Relaxed surfaces of LiTi2O4 (Fd-3m)

Miller indices refer to the conventional cell with roughly a = 8.4 Å. A slab's termination, or an adsorbate's site, needn't be the most stable one. Unless it was free, the lattice is the bulk crystal's, which may come from another functional.

A (100) slab (8 Li, 32 O and 16 Ti atoms), relaxed in RPBE:
56
Lattice="8.5227 0 0 0 8.5227 0 0 0 23.2227" pbc="T T F"
Li 1.065 7.457 7.82
O 1.953 2.286 8.308
O 0.178 4.106 8.308
O 6.236 6.57 8.308
O 4.417 8.345 8.308
O 8.381 0.142 8.482
O 6.556 1.967 8.526
O 4.097 4.425 8.526
O 2.272 6.25 8.482
Ti 0.013 2.248 8.601
Ti 2.118 4.144 8.601
Ti 4.378 6.405 8.601
Ti 6.275 8.51 8.601
Li 3.24 1.109 9.294
Li 7.414 5.283 9.294
O 6.476 0.095 10.469
O 8.428 2.046 10.469
Ti 6.355 2.167 10.526
Ti 4.298 4.225 10.526
O 2.225 4.346 10.469
O 4.177 6.297 10.469
Ti 2.092 6.431 10.543
Ti 0.039 8.484 10.543
O 0.11 6.502 10.626
O 2.021 8.413 10.626
O 4.367 2.236 10.65
O 6.286 4.156 10.65
Li 1.065 3.196 11.611
Li 5.327 7.457 11.611
O 6.282 2.241 12.597
O 4.371 4.151 12.597
O 2.025 6.498 12.573
O 0.106 8.417 12.573
Ti 4.3 2.169 12.68
Ti 6.354 4.223 12.68
Ti 0.037 6.429 12.696
Ti 2.094 8.486 12.696
O 4.167 0.084 12.754
O 2.215 2.036 12.754
O 8.438 4.356 12.754
O 6.487 6.308 12.754
Li 7.501 1.022 13.929
Li 3.152 5.37 13.929
Ti 2.014 2.143 14.621
Ti 0.117 4.249 14.621
Ti 6.379 6.509 14.621
Ti 4.274 8.406 14.621
O 2.295 0.164 14.696
O 4.12 1.989 14.741
O 6.534 4.403 14.741
O 8.359 6.228 14.696
O 0.156 2.309 14.914
O 1.975 4.083 14.914
O 4.439 6.548 14.914
O 6.214 8.367 14.914
Li 5.327 3.196 15.403

A (100) slab with H added as an adsorbate (1 H, 8 Li, 32 O and 16 Ti atoms), relaxed in RPBE with the first 29 atoms held:
57
Lattice="8.5227 0 0 0 8.5227 0 0 0 23.2227" pbc="T T F"
Li 1.065 7.457 6.57
O 1.953 2.287 7.058
O 0.178 4.106 7.058
O 6.236 6.57 7.058
O 4.417 8.345 7.058
O 8.381 0.142 7.232
O 2.272 6.25 7.232
O 6.556 1.967 7.276
O 4.097 4.425 7.276
Ti 0.013 2.247 7.351
Ti 2.118 4.145 7.351
Ti 4.378 6.405 7.351
Ti 6.275 8.51 7.351
Li 3.24 1.109 8.044
Li 7.413 5.283 8.044
O 6.476 0.095 9.219
O 8.428 2.046 9.219
O 2.225 4.346 9.219
O 4.177 6.297 9.219
Ti 6.355 2.167 9.276
Ti 4.298 4.225 9.276
Ti 2.092 6.43 9.293
Ti 0.038 8.484 9.293
O 4.367 2.236 9.4
O 6.286 4.156 9.4
O 0.11 6.502 9.376
O 2.021 8.413 9.376
Li 1.065 3.196 10.361
Li 5.327 7.457 10.361
O 6.295 2.24 11.346
O 4.391 4.145 11.329
O 2.027 6.485 11.327
O 0.112 8.386 11.315
Ti 4.307 2.193 11.427
Ti 2.087 8.483 11.436
O 4.165 0.09 11.493
O 2.231 2.036 11.484
Ti 6.447 4.211 11.452
O 8.402 4.368 11.518
O 6.49 6.313 11.488
Ti 0.052 6.353 11.457
Li 7.511 1.01 12.64
Li 3.184 5.34 12.685
Ti 6.369 6.49 13.347
O 2.301 0.182 13.441
Ti 2.031 2.133 13.352
O 6.443 4.423 13.415
O 8.345 6.241 13.418
Ti 4.288 8.417 13.357
O 4.14 2.001 13.474
O 0.171 2.317 13.583
O 4.433 6.564 13.636
O 6.212 8.368 13.624
O 1.993 4.075 13.714
Ti 0.151 4.244 13.7
Li 5.42 3.136 14.241
H 8.202 4.319 15.394

A (100) slab with H added as an adsorbate (1 H, 8 Li, 32 O and 16 Ti atoms), relaxed in RPBE with the first 29 atoms held:
57
Lattice="8.5227 0 0 0 8.5227 0 0 0 23.2227" pbc="T T F"
Li 1.065 7.457 6.57
O 1.953 2.287 7.058
O 0.178 4.106 7.058
O 6.236 6.57 7.058
O 4.417 8.345 7.058
O 8.381 0.142 7.232
O 2.272 6.25 7.232
O 6.556 1.967 7.276
O 4.097 4.425 7.276
Ti 0.013 2.247 7.351
Ti 2.118 4.145 7.351
Ti 4.378 6.405 7.351
Ti 6.275 8.51 7.351
Li 3.24 1.109 8.044
Li 7.413 5.283 8.044
O 6.476 0.095 9.219
O 8.428 2.046 9.219
O 2.225 4.346 9.219
O 4.177 6.297 9.219
Ti 6.355 2.167 9.276
Ti 4.298 4.225 9.276
Ti 2.092 6.43 9.293
Ti 0.038 8.484 9.293
O 4.367 2.236 9.4
O 6.286 4.156 9.4
O 0.11 6.502 9.376
O 2.021 8.413 9.376
Li 1.065 3.196 10.361
Li 5.327 7.457 10.361
O 6.279 2.241 11.331
O 4.372 4.148 11.331
O 2.014 6.493 11.311
O 0.101 8.406 11.311
Ti 4.304 2.173 11.446
Ti 0.012 6.404 11.442
O 4.171 0.077 11.512
O 2.207 2.04 11.512
Ti 6.385 4.254 11.459
Ti 2.098 8.49 11.453
O 8.421 4.363 11.586
O 6.493 6.29 11.586
Li 7.481 1.024 12.693
Li 3.155 5.35 12.693
O 8.444 6.313 13.346
Ti 1.978 2.153 13.383
O 6.429 4.298 13.35
Ti 4.284 8.37 13.383
O 2.308 0.177 13.454
O 4.127 1.996 13.473
Ti 0.066 4.321 13.583
Ti 6.451 6.458 13.583
O 0.139 2.332 13.685
O 1.929 4.103 13.725
O 4.463 6.531 13.685
O 6.233 8.321 13.725
Li 5.31 3.18 14.258
H 7.432 5.302 15.099
